Relaxed crystal structures

Y2TiSnO7 (Imma), relaxed in r2SCANh:
{"group": "Imma", "cell": {"a": 7.21, "b": 7.243, "c": 10.229}, "sites": [["Y", "4a", 0, 0, 0], ["Y", "4c", 0.25, 0.25, 0.25], ["Ti", "4b", 0, 0, 0.5], ["Sn", "4d", 0.25, 0.25, 0.75], ["O", "4e", 0, 0.25, 0.1265], ["O", "4e", 0, 0.25, 0.4303], ["O", "4e", 0, 0.25, 0.843], ["O", "16j", 0.2035, 0.0358, 0.6246]]}

Y8ZrTi3Sn4O28 (P2/m), relaxed in r2SCANh:
{"group": "P2/m", "cell": {"a": 7.279, "b": 7.246, "c": 10.278, "beta": 90.06}, "sites": [["Y", "1a", 0, 0, 0], ["Y", "1d", 0.5, 0, 0], ["Y", "1f", 0, 0.5, 0.5], ["Y", "1h", 0.5, 0.5, 0.5], ["Y", "4o", 0.2524, 0.2492, 0.7485], ["Zr", "1b", 0, 0.5, 0], ["Ti", "1c", 0, 0, 0.5], ["Ti", "1e", 0.5, 0.5, 0], ["Ti", "1g", 0.5, 0, 0.5], ["Sn", "4o", 0.2498, 0.2473, 0.2523], ["O", "2m", 0.2508, 0, 0.5688], ["O", "2m", 0.2528, 0, 0.873], ["O", "2m", 0.2553, 0, 0.1593], ["O", "2n", 0.2487, 0.5, 0.3416], ["O", "2n", 0.2504, 0.5, 0.625], ["O", "2n", 0.259, 0.5, 0.917], ["O", "4o", 0.0323, 0.2829, 0.129], ["O", "4o", 0.0364, 0.2034, 0.3774], ["O", "4o", 0.4557, 0.2976, 0.1226], ["O", "4o", 0.465, 0.2038, 0.3759]]}

Y8MnTi4Sn3O28 (P2/m), relaxed in r2SCANh:
{"group": "P2/m", "cell": {"a": 7.163, "b": 7.202, "c": 10.164, "beta": 90.02}, "sites": [["Y", "1a", 0, 0, 0], ["Y", "1d", 0.5, 0, 0], ["Y", "1f", 0, 0.5, 0.5], ["Y", "1h", 0.5, 0.5, 0.5], ["Y", "4o", 0.2464, 0.2527, 0.7534], ["Mn", "1b", 0, 0.5, 0], ["Ti", "4o", 0.249, 0.2529, 0.2475], ["Sn", "1c", 0, 0, 0.5], ["Sn", "1e", 0.5, 0.5, 0], ["Sn", "1g", 0.5, 0, 0.5], ["O", "2m", 0.2418, 0, 0.1745], ["O", "2m", 0.2476, 0, 0.8765], ["O", "2m", 0.2496, 0, 0.5938], ["O", "2n", 0.2384, 0.5, 0.9165], ["O", "2n", 0.2497, 0.5, 0.6249], ["O", "2n", 0.2505, 0.5, 0.3219], ["O", "4o", 0.0452, 0.2142, 0.372], ["O", "4o", 0.0516, 0.3022, 0.1194], ["O", "4o", 0.4514, 0.214, 0.3738], ["O", "4o", 0.4613, 0.2855, 0.1271]]}

Y8Ti4Sn3GeO28 (P2/m), relaxed in r2SCANh:
{"group": "P2/m", "cell": {"a": 7.165, "b": 7.203, "c": 10.168, "beta": 90.04}, "sites": [["Y", "1a", 0, 0, 0], ["Y", "1d", 0.5, 0, 0], ["Y", "1f", 0, 0.5, 0.5], ["Y", "1h", 0.5, 0.5, 0.5], ["Y", "4o", 0.2514, 0.2479, 0.7475], ["Ti", "4o", 0.2516, 0.2472, 0.2525], ["Sn", "1b", 0, 0.5, 0], ["Sn", "1c", 0, 0, 0.5], ["Sn", "1e", 0.5, 0.5, 0], ["Ge", "1g", 0.5, 0, 0.5], ["O", "2m", 0.2492, 0, 0.1776], ["O", "2m", 0.2502, 0, 0.875], ["O", "2m", 0.262, 0, 0.5827], ["O", "2n", 0.2505, 0.5, 0.9064], ["O", "2n", 0.2527, 0.5, 0.6236], ["O", "2n", 0.2585, 0.5, 0.3252], ["O", "4o", 0.0387, 0.2147, 0.3728], ["O", "4o", 0.0476, 0.286, 0.1264], ["O", "4o", 0.4465, 0.1963, 0.3811], ["O", "4o", 0.4549, 0.2858, 0.128]]}

Y8HfTi3Sn4O28 (P2/m), relaxed in r2SCANh:
{"group": "P2/m", "cell": {"a": 7.277, "b": 7.242, "c": 10.274, "beta": 90.04}, "sites": [["Y", "1a", 0, 0, 0], ["Y", "1d", 0.5, 0, 0], ["Y", "1f", 0, 0.5, 0.5], ["Y", "1h", 0.5, 0.5, 0.5], ["Y", "4o", 0.2524, 0.2492, 0.7486], ["Hf", "1b", 0, 0.5, 0], ["Ti", "1c", 0, 0, 0.5], ["Ti", "1e", 0.5, 0.5, 0], ["Ti", "1g", 0.5, 0, 0.5], ["Sn", "4o", 0.2499, 0.2476, 0.2521], ["O", "2m", 0.2507, 0, 0.5689], ["O", "2m", 0.2523, 0, 0.8731], ["O", "2m", 0.2547, 0, 0.1591], ["O", "2n", 0.249, 0.5, 0.3419], ["O", "2n", 0.2503, 0.5, 0.6252], ["O", "2n", 0.2582, 0.5, 0.9188], ["O", "4o", 0.0333, 0.2847, 0.1286], ["O", "4o", 0.0364, 0.2034, 0.3772], ["O", "4o", 0.457, 0.2973, 0.123], ["O", "4o", 0.465, 0.2037, 0.3759]]}

Y8Ti4Sn3SiO28 (P2/m), relaxed in r2SCANh:
{"group": "P2/m", "cell": {"a": 7.136, "b": 7.184, "c": 10.131, "beta": 90.21}, "sites": [["Y", "1a", 0, 0, 0], ["Y", "1d", 0.5, 0, 0], ["Y", "1f", 0, 0.5, 0.5], ["Y", "1h", 0.5, 0.5, 0.5], ["Y", "4o", 0.2505, 0.2468, 0.7466], ["Ti", "4o", 0.2541, 0.2453, 0.2546], ["Sn", "1b", 0, 0.5, 0], ["Sn", "1c", 0, 0, 0.5], ["Sn", "1e", 0.5, 0.5, 0], ["Si", "1g", 0.5, 0, 0.5], ["O", "2m", 0.2496, 0, 0.1761], ["O", "2m", 0.25, 0, 0.8744], ["O", "2m", 0.2698, 0, 0.5775], ["O", "2n", 0.2505, 0.5, 0.9062], ["O", "2n", 0.2542, 0.5, 0.6238], ["O", "2n", 0.2631, 0.5, 0.3279], ["O", "4o", 0.0359, 0.2149, 0.3725], ["O", "4o", 0.0481, 0.2859, 0.1272], ["O", "4o", 0.4418, 0.1846, 0.3857], ["O", "4o", 0.4562, 0.2858, 0.1295]]}
